Relaxed crystal structures

Cu2GaTe3 (Imm2), relaxed in r2SCAN+rVV10:
{"group": "Imm2", "cell": {"a": 4.162, "b": 12.642, "c": 5.936}, "sites": [["Cu", "4d", 0, 0.3321, 0], ["Ga", "2a", 0, 0, 0.0166], ["Te", "2b", 0, 0.5, 0.2391], ["Te", "4d", 0, 0.1729, 0.2585]]}

Cu2GaTe3 (Imm2), relaxed in r2SCAN:
{"group": "Imm2", "cell": {"a": 4.185, "b": 12.683, "c": 5.977}, "sites": [["Cu", "4d", 0, 0.332, 0], ["Ga", "2a", 0, 0, 0.0165], ["Te", "2b", 0, 0.5, 0.2399], ["Te", "4d", 0, 0.1727, 0.2587]]}
